Relaxed surfaces of PbO (P4/n)

Miller indices refer to the conventional cell with roughly a = 8.8 Å, c = 21.2 Å. A slab's termination, or an adsorbate's site, needn't be the most stable one. Unless it was free, the lattice is the bulk crystal's, which may come from another functional.

A (001) slab (40 O and 40 Pb atoms), relaxed in r2SCAN+rVV10 with the first 40 atoms held:
80
Lattice="8.8155 0 0 0 8.8155 0 0 0 32.6313" pbc="T T F"
Pb 4.408 0 12.245
Pb 0.884 1.758 12.233
Pb 6.166 3.524 12.233
Pb 2.649 5.292 12.233
Pb 7.932 7.057 12.233
O 0 0 13.414
O 2.642 0.882 13.421
O 5.29 1.766 13.421
O 7.934 2.642 13.407
O 1.766 3.526 13.407
O 4.408 4.408 13.414
O 7.05 5.29 13.407
O 0.882 6.173 13.407
O 3.526 7.05 13.421
O 6.173 7.934 13.421
Pb 7.057 0.884 14.596
Pb 3.524 2.649 14.596
Pb 0 4.408 14.584
Pb 5.292 6.166 14.596
Pb 1.758 7.932 14.596
Pb 4.408 0 17.045
Pb 0.853 1.81 17.168
Pb 6.218 3.555 17.168
Pb 2.598 5.261 17.168
Pb 7.962 7.006 17.168
O 2.664 0.907 18.236
O 5.315 1.744 18.236
O 3.501 7.071 18.236
O 6.152 7.908 18.236
O 0 0 18.315
O 4.408 4.408 18.315
O 7.926 2.653 18.419
O 1.755 3.519 18.419
O 7.061 5.297 18.419
O 0.889 6.163 18.419
Pb 7.01 0.828 19.476
Pb 3.58 2.603 19.476
Pb 5.236 6.213 19.476
Pb 1.805 7.987 19.476
Pb 0 4.408 19.619
Pb 4.408 0 7.118
Pb 0.881 1.763 7.121
Pb 6.171 3.527 7.121
Pb 2.644 5.288 7.121
Pb 7.935 7.052 7.121
O 0 0 8.326
O 2.645 0.881 8.322
O 5.289 1.763 8.322
O 7.933 2.645 8.325
O 1.763 3.525 8.325
O 4.408 4.408 8.326
O 7.053 5.29 8.325
O 0.882 6.17 8.325
O 3.526 7.053 8.322
O 6.171 7.934 8.322
Pb 7.051 0.881 9.525
Pb 3.526 2.643 9.525
Pb 0 4.408 9.527
Pb 5.289 6.172 9.525
Pb 1.765 7.934 9.525
Pb 4.408 0 23.007
Pb 7.987 1.805 23.16
Pb 2.603 3.579 23.16
Pb 6.213 5.236 23.16
Pb 0.829 7.01 23.16
O 6.16 0.886 24.226
O 3.521 1.753 24.226
O 5.294 7.063 24.226
O 2.655 7.929 24.226
O 0 0 24.348
O 4.408 4.408 24.348
O 0.909 2.665 24.43
O 7.072 3.498 24.43
O 1.743 5.317 24.43
O 7.906 6.151 24.43
Pb 1.817 0.85 25.508
Pb 5.258 2.591 25.508
Pb 3.557 6.225 25.508
Pb 6.999 7.965 25.508
Pb 0 4.408 25.644

A (001) slab (40 O and 40 Pb atoms), relaxed in r2SCAN+rVV10 with the first 40 atoms held:
80
Lattice="8.8155 0 0 0 8.8155 0 0 0 32.9764" pbc="T T F"
Pb 4.408 0 12.023
Pb 0.853 1.81 12.146
Pb 6.218 3.555 12.146
Pb 2.598 5.261 12.146
Pb 7.962 7.006 12.146
O 2.664 0.907 13.213
O 5.315 1.744 13.213
O 3.501 7.071 13.213
O 6.152 7.908 13.213
O 0 0 13.292
O 4.408 4.408 13.292
O 7.926 2.653 13.396
O 1.755 3.519 13.396
O 7.061 5.297 13.396
O 0.889 6.163 13.396
Pb 7.01 0.828 14.453
Pb 3.58 2.603 14.453
Pb 5.236 6.213 14.453
Pb 1.805 7.987 14.453
Pb 0 4.408 14.596
Pb 4.408 0 17.39
Pb 8.051 1.897 17.811
Pb 2.511 3.643 17.811
Pb 6.305 5.173 17.811
Pb 0.765 6.919 17.811
O 6.13 0.948 18.6
O 3.46 1.722 18.6
O 5.355 7.094 18.6
O 2.686 7.868 18.6
O 0 0 18.894
O 4.408 4.408 18.894
O 0.948 2.686 19.189
O 7.094 3.46 19.189
O 1.722 5.355 19.189
O 7.868 6.13 19.189
Pb 1.897 0.765 19.978
Pb 5.173 2.511 19.978
Pb 3.643 6.305 19.978
Pb 6.919 8.051 19.978
Pb 0 4.408 20.399
Pb 4.408 0 7.007
Pb 0.887 1.763 6.994
Pb 6.171 3.521 6.994
Pb 2.645 5.295 6.994
Pb 7.929 7.053 6.994
O 0 0 8.194
O 2.644 0.884 8.209
O 5.292 1.764 8.209
O 7.937 2.642 8.195
O 1.766 3.529 8.195
O 4.408 4.408 8.194
O 7.049 5.287 8.195
O 0.879 6.174 8.195
O 3.524 7.052 8.209
O 6.171 7.932 8.209
Pb 7.06 0.881 9.404
Pb 3.527 2.652 9.404
Pb 0 4.408 9.395
Pb 5.289 6.164 9.404
Pb 1.756 7.934 9.404
Pb 4.408 0 23.461
Pb 0.836 1.795 23.588
Pb 6.203 3.572 23.588
Pb 2.613 5.244 23.588
Pb 7.979 7.02 23.588
O 2.652 0.885 24.68
O 5.293 1.755 24.68
O 3.523 7.06 24.68
O 6.163 7.931 24.68
O 0 0 24.782
O 7.909 2.662 24.843
O 1.746 3.501 24.843
O 4.408 4.408 24.782
O 7.07 5.314 24.843
O 0.906 6.153 24.843
Pb 7.006 0.857 25.947
Pb 3.551 2.598 25.947
Pb 5.265 6.217 25.947
Pb 1.809 7.959 25.947
Pb 0 4.408 26.055

A (001) slab (80 O and 80 Pb atoms), relaxed in r2SCAN+rVV10 with the first 85 atoms held:
160
Lattice="8.8155 0 0 0 8.8155 0 0 0 53.6368" pbc="T T F"
Pb 4.408 0 17.045
Pb 0.853 1.81 17.168
Pb 6.218 3.555 17.168
Pb 2.598 5.261 17.168
Pb 7.962 7.006 17.168
O 2.664 0.907 18.236
O 5.315 1.744 18.236
O 3.501 7.071 18.236
O 6.152 7.908 18.236
O 0 0 18.315
O 4.408 4.408 18.315
O 7.926 2.653 18.419
O 1.755 3.519 18.419
O 7.061 5.297 18.419
O 0.889 6.163 18.419
Pb 7.01 0.828 19.476
Pb 3.58 2.603 19.476
Pb 5.236 6.213 19.476
Pb 1.805 7.987 19.476
Pb 0 4.408 19.619
Pb 4.408 0 22.413
Pb 8.051 1.897 22.834
Pb 2.511 3.643 22.834
Pb 6.305 5.173 22.834
Pb 0.765 6.919 22.834
O 6.13 0.948 23.622
O 3.46 1.722 23.622
O 5.355 7.094 23.622
O 2.686 7.868 23.622
O 0 0 23.917
O 4.408 4.408 23.917
O 0.948 2.686 24.212
O 7.094 3.46 24.212
O 1.722 5.355 24.212
O 7.868 6.13 24.212
Pb 1.897 0.765 25
Pb 5.173 2.511 25
Pb 3.643 6.305 25
Pb 6.919 8.051 25
Pb 0 4.408 25.421
Pb 4.408 0 28.216
Pb 0.828 1.805 28.358
Pb 6.213 3.58 28.358
Pb 2.603 5.236 28.358
Pb 7.987 7.01 28.358
O 2.653 0.889 29.416
O 5.297 1.755 29.416
O 3.519 7.061 29.416
O 6.163 7.926 29.416
O 0 0 29.519
O 4.408 4.408 29.519
O 7.908 2.664 29.599
O 1.744 3.501 29.599
O 7.071 5.315 29.599
O 0.907 6.152 29.599
Pb 7.006 0.853 30.666
Pb 3.555 2.598 30.666
Pb 5.261 6.218 30.666
Pb 1.81 7.962 30.666
Pb 0 4.408 30.789
Pb 0.884 1.758 33.238
Pb 6.166 3.524 33.238
Pb 2.649 5.292 33.238
Pb 7.932 7.057 33.238
Pb 4.408 0 33.25
O 0 0 34.42
O 2.642 0.882 34.427
O 5.29 1.766 34.427
O 7.934 2.642 34.413
O 1.766 3.526 34.413
O 4.408 4.408 34.42
O 7.05 5.29 34.413
O 0.882 6.173 34.413
O 3.526 7.05 34.427
O 6.173 7.934 34.427
Pb 7.057 0.884 35.602
Pb 3.524 2.649 35.602
Pb 0 4.408 35.589
Pb 5.292 6.166 35.602
Pb 1.758 7.932 35.602
Pb 4.408 0 38.051
Pb 0.853 1.81 38.174
Pb 6.218 3.555 38.174
Pb 2.598 5.261 38.174
Pb 7.962 7.006 38.174
Pb 4.408 0 6.919
Pb 0.882 1.764 6.919
Pb 6.171 3.526 6.919
Pb 2.644 5.29 6.919
Pb 7.934 7.052 6.919
O 0 0 8.121
O 2.645 0.882 8.122
O 5.29 1.763 8.122
O 7.934 2.645 8.122
O 1.763 3.527 8.122
O 4.408 4.408 8.121
O 7.052 5.289 8.122
O 0.881 6.171 8.122
O 3.526 7.053 8.122
O 6.171 7.934 8.122
Pb 7.053 0.881 9.324
Pb 3.527 2.645 9.324
Pb 0 4.408 9.324
Pb 5.289 6.17 9.324
Pb 1.763 7.934 9.324
Pb 4.408 0 12.047
Pb 0.886 1.763 12.036
Pb 6.171 3.521 12.036
Pb 2.644 5.294 12.036
Pb 7.929 7.052 12.036
O 0 0 13.231
O 2.644 0.884 13.244
O 5.292 1.763 13.244
O 7.937 2.642 13.233
O 1.766 3.529 13.233
O 4.408 4.408 13.231
O 7.049 5.287 13.233
O 0.879 6.174 13.233
O 3.524 7.052 13.244
O 6.171 7.931 13.244
Pb 7.059 0.881 14.437
Pb 3.527 2.651 14.437
Pb 0 4.408 14.43
Pb 5.288 6.164 14.437
Pb 1.757 7.935 14.437
O 0 0 39.337
O 2.662 0.905 39.263
O 5.313 1.745 39.263
O 4.408 4.408 39.337
O 3.503 7.07 39.263
O 6.153 7.911 39.263
O 7.93 2.654 39.44
O 1.753 3.522 39.44
O 7.062 5.294 39.44
O 0.886 6.161 39.44
Pb 7.013 0.834 40.521
Pb 3.574 2.605 40.521
Pb 5.241 6.21 40.521
Pb 1.803 7.982 40.521
Pb 0 4.408 40.656
Pb 4.408 0 44.083
Pb 7.986 1.806 44.236
Pb 2.602 3.578 44.236
Pb 6.214 5.237 44.236
Pb 0.829 7.009 44.236
O 6.159 0.888 45.302
O 3.52 1.752 45.302
O 5.296 7.064 45.302
O 2.656 7.928 45.302
O 0 0 45.423
O 4.408 4.408 45.423
O 0.909 2.665 45.506
O 7.072 3.499 45.506
O 1.743 5.317 45.506
O 7.907 6.151 45.506
Pb 1.816 0.849 46.583
Pb 5.256 2.591 46.583
Pb 3.559 6.224 46.583
Pb 6.999 7.967 46.583
Pb 0 4.408 46.721
